Relaxed point defects in In6Li6Mg6Te17Se (P1)

Each is one defect in a periodic cell, named by the atoms that it adds and removes. Nearby atoms may have rearranged, and its site needn't be the most stable one. Unless it was free, the lattice is the bulk crystal's, which may come from another functional.

One interstitial In atom (In13Li12Mg12Se2Te34, charge +1), relaxed in r2SCAN:
73
Lattice="13.6508 0.0039 0.0006 -0.0187 0.0156 -14.8711 -6.8002 11.7845 7.4359" pbc="T T T"
In 11.183 0.208 -13.709
Te 6.966 2.591 -11.983
Te 2.381 2.662 -12.017
Te 11.417 2.727 -11.981
Mg 4.635 1.294 -11.121
In 0.061 1.395 -11.107
Li 2.372 5.261 -11.085
In 6.954 5.3 -11.138
Mg -2.248 5.362 -11.001
Li 9.212 1.3 -10.782
Te -4.326 9.041 -8.388
Te 4.664 1.328 -8.306
Se 9.132 1.346 -8.29
Te -0.001 1.379 -8.272
Te -2.204 5.136 -8.266
Te 6.957 5.244 -8.294
Te 2.39 5.266 -8.331
Te 0.101 9.149 -8.346
Te 4.667 9.193 -8.336
In 7.117 10.366 -7.529
Li 2.199 10.632 -7.513
In 7.092 2.548 -7.43
Li 11.165 2.518 -7.365
Mg 2.349 2.651 -7.369
In 0.026 6.475 -7.422
Li 9.266 6.505 -7.351
Mg 4.658 6.567 -7.351
Mg -2.195 10.444 -7.38
Te 2.364 2.646 -4.582
Te 7.002 2.561 -4.567
Te 11.343 2.562 -4.576
Te 0.094 6.495 -4.584
Te 4.624 6.539 -4.566
Te 9.195 6.576 -4.639
Te -2.244 10.457 -4.59
Te 2.315 10.486 -4.598
Te 6.977 10.476 -4.616
In 0.011 1.36 -3.757
Mg 4.644 1.297 -3.73
Mg -2.252 5.183 -3.694
In 6.972 5.26 -3.739
In 0.049 9.16 -3.671
Li 2.38 5.242 -3.647
Li -4.443 9.093 -3.608
Mg 4.608 9.175 -3.648
Li 9.252 1.286 -3.259
Te 0.071 1.319 -0.884
Te 4.681 1.307 -0.894
Te 2.404 5.265 -0.893
Te 6.969 5.25 -0.883
Te -2.203 5.355 -0.934
Te -4.416 9.143 -0.903
Te 4.621 9.253 -0.851
Te 0.212 9.247 -0.839
Se 9.16 1.363 -0.712
In 7.043 2.59 0.047
Li 11.212 2.862 -0.048
In 0.073 6.548 -0.005
Mg -2.191 10.439 0.048
In 7.007 10.463 -0.016
Mg 2.38 2.648 0.066
Mg 4.673 6.603 0.054
Li 9.234 6.595 0.058
Li 2.423 10.813 0.088
Te 0.123 6.532 2.839
Te 4.63 6.53 2.844
Te 9.202 6.563 2.78
Te -2.189 10.453 2.835
Te 6.977 10.458 2.837
Te 2.406 10.609 2.869
In 0.179 9.225 3.671
Mg 4.615 9.187 3.715
Li -4.422 9.11 3.758

Se in place of one Li atom (In12Li11Mg12Se3Te34, charge -2, atomic moments summing to 0.6 μB), loosely relaxed in r2SCAN:
72
Lattice="13.6508 0.0039 0.0006 -0.0187 0.0156 -14.8711 -6.8002 11.7845 7.4359" pbc="T T T"
Te 7.016 2.584 -12.045
Te 11.393 2.6 -12.04
Te 2.297 2.901 -11.914
Mg 4.556 1.437 -11.271
In 7.02 5.323 -11.277
In 0.072 1.388 -11.201
Mg -2.068 5.232 -11.164
Li 9.262 1.347 -10.744
Se 2.463 6.709 -9.382
Te 4.779 1.192 -8.44
Te -1.977 5.304 -8.4
Te 6.891 5.326 -8.398
Te -4.451 9.19 -8.396
Te 0.042 9.497 -8.357
Te -0.091 1.237 -8.316
Se 9.17 1.464 -8.234
Te 4.641 9.35 -8.187
In 0.355 6.688 -7.752
Mg 4.418 6.596 -7.567
In 7.061 2.651 -7.49
Li 9.34 6.565 -7.505
Li 11.25 2.704 -7.4
In 7.005 10.515 -7.412
Mg -2.31 10.557 -7.39
Li 2.348 10.87 -7.426
Mg 2.367 2.006 -7.343
Te 2.427 4.653 -7.039
Te 0.086 6.727 -4.753
Te 9.301 6.549 -4.733
Te 6.926 2.627 -4.625
Te 11.414 2.583 -4.608
Te 4.734 6.676 -4.634
Te 7.018 10.479 -4.565
Te -2.262 10.552 -4.597
Te 2.382 10.672 -4.622
Te 2.283 2.284 -4.511
Li 2.375 5.209 -4.035
In 7.017 5.352 -3.784
In 0.135 9.32 -3.762
Mg 4.678 1.23 -3.651
Mg -2.108 5.223 -3.734
Mg 4.601 9.283 -3.708
In -0.104 1.129 -3.627
Li -4.412 9.073 -3.631
Li 9.218 1.313 -3.415
Te 2.331 5.284 -1.119
Te -2.193 5.219 -0.965
Se 9.154 1.429 -0.897
Te 6.979 5.291 -0.933
Te -4.489 9.15 -0.882
Te 4.521 9.224 -0.906
Te 0.194 9.255 -0.912
Te 0.011 1.409 -0.781
Te 4.62 1.447 -0.837
In 0.025 6.555 -0.058
Mg 4.601 6.561 -0.065
In 7.105 2.604 -0.023
Li 11.194 2.617 0.042
Li 9.292 6.568 0.041
Mg -2.186 10.363 0.024
In 6.864 10.367 0.087
Li 2.379 10.859 0.072
Mg 2.307 2.803 0.151
Te 4.642 6.312 2.684
Te 0.261 6.54 2.723
Te 9.335 6.565 2.779
Te -2.235 10.43 2.806
Te 2.372 10.543 2.838
Te 6.662 10.233 2.924
Li -4.541 9.139 3.73
In 0.128 9.19 3.677
Mg 4.164 8.755 3.978

Te in place of one Li atom (In12Li11Mg12Se2Te35, charge -2, atomic moments summing to 0.6 μB), relaxed in r2SCAN:
72
Lattice="13.6508 0.0039 0.0006 -0.0187 0.0156 -14.8711 -6.8002 11.7845 7.4359" pbc="T T T"
Te 11.468 2.491 -12.189
Te 2.372 2.614 -11.997
Te 6.94 2.567 -12.024
In 0.036 1.296 -11.157
Mg 4.636 1.274 -11.074
Li 2.25 5.274 -11.102
In 6.889 5.262 -11.062
Li 9.269 1.257 -10.842
Mg -2.502 4.879 -10.783
Se 9.441 3.023 -8.975
Te 8.479 0.215 -8.29
Te -0.038 1.297 -8.297
Te 4.507 1.411 -8.285
Te 2.332 5.345 -8.316
Te -4.39 9.076 -8.293
Te 4.59 9.337 -8.297
Te 0.208 9.354 -8.267
Te 6.706 5.37 -8.241
Te -2.089 5.265 -8.08
In 7.158 2.561 -7.586
Mg 2.221 2.721 -7.378
Li 9.167 6.435 -7.406
In 7.024 10.417 -7.424
Li 2.392 10.845 -7.361
Li 11.254 2.577 -7.336
In 0.073 6.703 -7.326
Mg 4.504 6.726 -7.3
Mg -2.193 10.45 -7.348
Te 7.011 2.568 -4.659
Te 11.344 2.486 -4.556
Te 2.338 2.628 -4.576
Te 9.222 6.521 -4.646
Te 7.01 10.38 -4.557
Te 2.434 10.464 -4.638
Te 0.112 6.547 -4.465
Te 4.614 6.53 -4.51
Te -2.153 10.436 -4.54
Mg 4.67 1.279 -3.78
In 0.017 1.284 -3.717
In 6.982 5.231 -3.731
Mg -2.234 5.128 -3.641
Li 2.364 5.226 -3.555
Li -4.372 9.045 -3.576
In 0.211 9.23 -3.56
Mg 4.63 9.168 -3.571
Li 9.158 1.11 -3.378
Te 0.05 1.308 -0.857
Te 4.637 1.303 -0.925
Se 9.07 1.347 -0.866
Te -2.293 5.063 -0.883
Te 6.93 5.244 -0.868
Te 2.331 5.244 -0.807
Te -4.331 9.075 -0.837
Te 4.621 9.223 -0.795
Te 0.257 9.215 -0.72
Li 11.192 2.459 -0.072
In 7.033 2.557 0.006
In 7.026 10.363 -0.018
Mg 2.358 2.636 0.084
In -0.117 6.477 0.095
Li 9.258 6.479 0.141
Mg 4.62 6.585 0.068
Mg -2.138 10.522 0.064
Te 2.335 10.412 2.759
Te 9.201 6.447 2.9
Te 4.582 6.511 2.864
Te -2.184 10.412 2.87
Te 6.973 10.386 2.86
Te -0.139 6.384 2.984
In 0.174 9.084 3.746
Li -4.409 9.045 3.827
Mg 4.55 9.173 3.753

Li in place of one Se atom (In12Li13Mg12SeTe34, charge +2, atomic moments summing to 0.6 μB), relaxed in r2SCAN:
72
Lattice="13.6508 0.0039 0.0006 -0.0187 0.0156 -14.8711 -6.8002 11.7845 7.4359" pbc="T T T"
Li 9.129 1.299 -12.932
Te 2.328 2.726 -12.019
Te 6.885 2.65 -11.975
Te 11.337 2.568 -11.853
In 0.083 1.322 -11.208
Mg 4.571 1.321 -11.161
In 6.93 5.374 -11.161
Mg -2.254 5.265 -11.016
Li 2.361 5.313 -11.023
Li 10.396 0.507 -10.231
Te 4.553 1.217 -8.375
Te -0.082 1.282 -8.342
Te -2.198 5.308 -8.259
Te 2.418 5.276 -8.278
Te 7.005 5.335 -8.334
Te -4.419 9.1 -8.33
Te 0.176 9.249 -8.272
Te 4.601 9.375 -8.275
Mg 2.262 2.572 -7.454
Mg 4.726 6.731 -7.455
In 7.044 10.49 -7.476
In 0.088 6.568 -7.406
Mg -2.221 10.414 -7.365
Li 2.348 10.731 -7.389
Li 9.252 6.598 -7.235
Li 11.816 2.97 -7.054
In 5.504 3.43 -6.797
Te 2.366 2.612 -4.639
Te 4.69 6.445 -4.641
Te 0.119 6.535 -4.557
Te 7.003 10.439 -4.614
Te -2.196 10.467 -4.572
Te 7.046 2.548 -4.522
Te 11.343 2.562 -4.47
Te 9.251 6.578 -4.536
Te 2.436 10.48 -4.531
Mg 4.709 9.047 -3.757
In 0.044 1.366 -3.683
Li 2.399 5.221 -3.698
In 7.04 5.235 -3.652
In 0.106 9.197 -3.665
Mg 4.668 1.33 -3.647
Mg -2.21 5.197 -3.573
Li -4.41 9.12 -3.58
Li 9.297 1.265 -3.084
Te 2.388 5.308 -0.93
Te -4.416 9.081 -0.864
Te 4.667 9.268 -0.944
Te 4.588 1.303 -0.841
Te 0.016 1.385 -0.828
Te -2.195 5.155 -0.807
Te 6.95 5.317 -0.822
Te 0.093 9.206 -0.825
Se 9.059 1.405 -0.56
In 6.888 2.661 0.046
In 0.028 6.49 0.028
Li 11.257 2.591 0.116
Mg 2.318 2.708 0.062
Li 9.29 6.529 0.11
Mg 4.631 6.623 0.065
In 7.039 10.41 0.068
Mg -2.266 10.431 0.163
Li 2.415 9.942 0.388
Te 9.232 6.575 2.824
Te 0.102 6.532 2.873
Te 4.593 6.603 2.852
Te -2.198 10.472 2.932
Te 6.968 10.459 2.892
Te 2.375 10.646 2.943
In 0.152 9.217 3.749
Li -4.427 9.111 3.825
Mg 4.598 9.234 3.803

Li in place of one Te atom (In12Li13Mg12Se2Te33, charge -3), relaxed in r2SCAN:
72
Lattice="13.6508 0.0039 0.0006 -0.0187 0.0156 -14.8711 -6.8002 11.7845 7.4359" pbc="T T T"
Te 2.411 2.737 -12.215
Te 11.552 2.593 -12.146
Te 6.999 2.507 -11.966
Mg 4.502 1.31 -11.202
Mg -2.23 5.089 -11.108
Li 2.445 5.223 -11.096
In 6.987 5.228 -11.065
Li 9.563 1.354 -10.732
In 0.135 1.774 -10.501
Te 4.033 1.202 -8.495
Te 0.186 9.224 -8.371
Se 9.915 1.443 -8.25
Te -2.03 4.956 -8.285
Te 6.981 4.954 -8.284
Te 2.371 5.105 -8.291
Te -4.422 9.157 -8.282
Te 4.667 9.156 -8.185
In 7.139 1.677 -7.849
Mg 1.645 2.222 -7.769
Li 9.25 6.494 -7.573
In 0.107 6.523 -7.487
Li 12.108 2.079 -7.437
Mg 4.752 6.419 -7.379
Mg -2.178 10.473 -7.429
Li 2.449 10.784 -7.355
In 7.005 10.472 -7.229
Li 9.607 3.437 -6.638
Te 2.289 2.529 -4.829
Te 7.053 2.558 -4.733
Te 9.282 6.39 -4.746
Te 11.537 2.539 -4.588
Te 0.169 6.574 -4.621
Te 4.738 6.558 -4.562
Te -2.148 10.421 -4.642
Te 2.504 10.587 -4.57
Te 7.05 10.657 -4.436
Mg 4.686 1.324 -3.934
Li 2.446 5.157 -3.8
In 7.019 5.149 -3.708
Mg -2.116 5.163 -3.659
In 0.245 9.279 -3.724
In 0.143 1.17 -3.637
Li -4.444 9.028 -3.621
Mg 4.769 9.241 -3.59
Li 9.2 1.329 -3.364
Te 4.701 1.324 -1.033
Te 2.46 5.36 -0.988
Te -2.159 5.262 -0.895
Te -4.664 9.101 -0.878
Te 0.175 9.328 -0.865
Te 0.06 1.346 -0.828
Se 9.169 1.346 -0.837
Te 7.003 5.219 -0.832
Te 4.782 9.304 -0.822
Mg -2.406 10.396 -0.152
In 7.099 2.525 0.036
Li 11.235 2.604 0.01
Mg 2.41 2.708 -0.044
In 0.099 6.591 -0.043
Li 2.669 10.873 -0.009
In 7.061 11.155 0.002
Li 9.278 6.605 0.141
Mg 4.742 6.704 0.067
Te -2.171 10.43 2.726
Te 0.133 6.527 2.823
Te 2.477 10.562 2.838
Te 9.255 6.537 2.9
Te 4.701 6.55 2.882
Te 6.998 10.332 2.939
In 0.198 9.24 3.618
Li -4.383 9.118 3.856
Mg 4.666 9.18 3.877

In in place of one Se atom (In13Li12Mg12SeTe34, charge +3), relaxed in r2SCAN:
72
Lattice="13.6508 0.0039 0.0006 -0.0187 0.0156 -14.8711 -6.8002 11.7845 7.4359" pbc="T T T"
Li 9.205 1.28 -13.113
Te 6.922 2.573 -11.966
Te 2.248 2.673 -12.006
Te 11.259 2.552 -11.835
Mg 4.52 1.299 -11.204
In 6.951 5.338 -11.211
In -0.008 1.265 -11.135
Mg -2.255 5.267 -11.038
Li 2.318 5.253 -11.034
In 9.169 1.187 -9.88
Te 4.563 1.231 -8.343
Te 0.001 1.285 -8.291
Te -2.189 5.248 -8.282
Te 2.41 5.26 -8.292
Te 7.02 5.353 -8.313
Te -4.463 9.068 -8.325
Te 0.155 9.224 -8.27
Te 4.591 9.272 -8.275
In 6.995 10.454 -7.458
Mg 2.256 2.645 -7.352
In 0.071 6.54 -7.406
Mg -2.249 10.377 -7.383
Li 2.353 10.693 -7.45
Mg 4.638 6.665 -7.348
In 6.384 2.939 -7.201
Li 9.344 6.586 -7.219
Li 11.714 2.842 -7.15
Te 2.306 2.631 -4.573
Te 0.093 6.536 -4.562
Te 4.598 6.521 -4.567
Te 6.959 10.418 -4.602
Te -2.25 10.452 -4.585
Te 6.938 2.581 -4.518
Te 11.323 2.566 -4.519
Te 9.237 6.56 -4.535
Te 2.373 10.575 -4.495
In -0.018 1.324 -3.683
Mg 4.55 1.276 -3.667
In 6.964 5.341 -3.672
Mg 4.652 9.149 -3.654
In 0.058 9.197 -3.685
Mg -2.218 5.174 -3.561
Li 2.349 5.227 -3.633
Li -4.457 9.11 -3.591
Li 9.297 1.231 -3.206
Te 2.395 5.268 -0.891
Te -4.4 9.12 -0.883
Te 4.669 9.223 -0.861
Te -0.018 1.345 -0.828
Te 4.59 1.279 -0.845
Te -2.182 5.193 -0.801
Te 6.942 5.278 -0.829
Te 0.168 9.227 -0.846
Se 9.087 1.381 -0.678
In 6.924 2.604 -0.031
In 0.062 6.509 0.024
Li 11.268 2.623 0.06
Mg 2.287 2.664 0.072
Mg 4.623 6.593 0.104
Li 9.279 6.558 0.057
In 7.035 10.4 0.08
Mg -2.203 10.345 0.173
Li 2.454 10.337 0.239
Te 9.224 6.56 2.792
Te 0.099 6.526 2.868
Te 4.585 6.513 2.891
Te -2.207 10.431 2.929
Te 6.958 10.425 2.905
Te 2.384 10.596 2.908
Li -4.449 9.082 3.836
In 0.162 9.202 3.754
Mg 4.593 9.175 3.794

In in place of one Te atom (In13Li12Mg12Se2Te33, charge -1), relaxed in r2SCAN:
72
Lattice="13.6508 0.0039 0.0006 -0.0187 0.0156 -14.8711 -6.8002 11.7845 7.4359" pbc="T T T"
Te 11.255 2.59 -12.233
Te 2.273 2.626 -12.121
Te 6.935 2.578 -12.016
Mg 4.524 1.369 -11.185
Mg -2.259 5.116 -11.19
In 6.989 5.29 -11.193
Li 2.387 5.179 -11.149
In -0.189 1.438 -11.001
Li 9.227 1.318 -10.84
Te -1.967 4.954 -8.398
Te 2.542 5.438 -8.368
Se 9.124 1.291 -8.313
Te 4.611 1.379 -8.322
In 0.435 1.592 -8.287
Te 7.049 5.23 -8.332
Te -4.402 9.075 -8.311
Te 0.134 9.218 -8.321
Te 4.616 9.278 -8.276
In 7.06 2.509 -7.504
In 0.118 6.518 -7.469
Li 9.454 6.43 -7.45
Mg 4.808 6.676 -7.359
In 7.014 10.44 -7.4
Li 2.366 10.777 -7.374
Mg -2.228 10.434 -7.349
Li 10.819 2.66 -7.164
Mg 2.52 2.949 -7.141
Te 9.261 6.537 -4.679
Te 7.021 2.56 -4.627
Te 4.675 6.527 -4.584
Te 0.093 6.551 -4.622
Te -2.236 10.475 -4.557
Te 6.924 10.505 -4.602
Te 2.382 10.561 -4.61
Te 11.456 2.555 -4.543
Te 2.438 2.673 -4.39
In 0.089 1.237 -3.708
Mg 4.714 1.263 -3.695
In 7.021 5.257 -3.741
Mg 4.619 9.196 -3.663
In 0.144 9.251 -3.725
Mg -2.204 5.181 -3.631
Li 2.381 5.319 -3.641
Li -4.513 9.104 -3.603
Li 9.252 1.255 -3.383
Te 0.052 1.321 -0.871
Te 4.706 1.292 -0.877
Se 9.128 1.306 -0.882
Te -2.239 5.224 -0.872
Te 6.982 5.23 -0.885
Te 2.372 5.282 -0.907
Te 4.49 9.139 -0.878
Te 0.067 9.234 -0.869
Te -4.658 9.283 -0.885
Li 11.208 2.538 -0.1
In 7.119 2.541 0.001
Mg 2.368 2.645 0.011
In 0.017 6.527 -0.012
Li 9.248 6.701 0.024
Mg -2.36 10.44 -0.015
Li 2.337 10.697 0.019
In 6.667 10.781 -0.031
Mg 4.66 6.569 0.068
Te 0.104 6.509 2.835
Te 9.244 6.591 2.796
Te -2.2 10.442 2.808
Te 2.397 10.533 2.812
Te 4.653 6.535 2.861
Te 6.958 10.369 2.877
In 0.155 9.204 3.681
Li -4.426 9.118 3.842
Mg 4.612 9.186 3.801
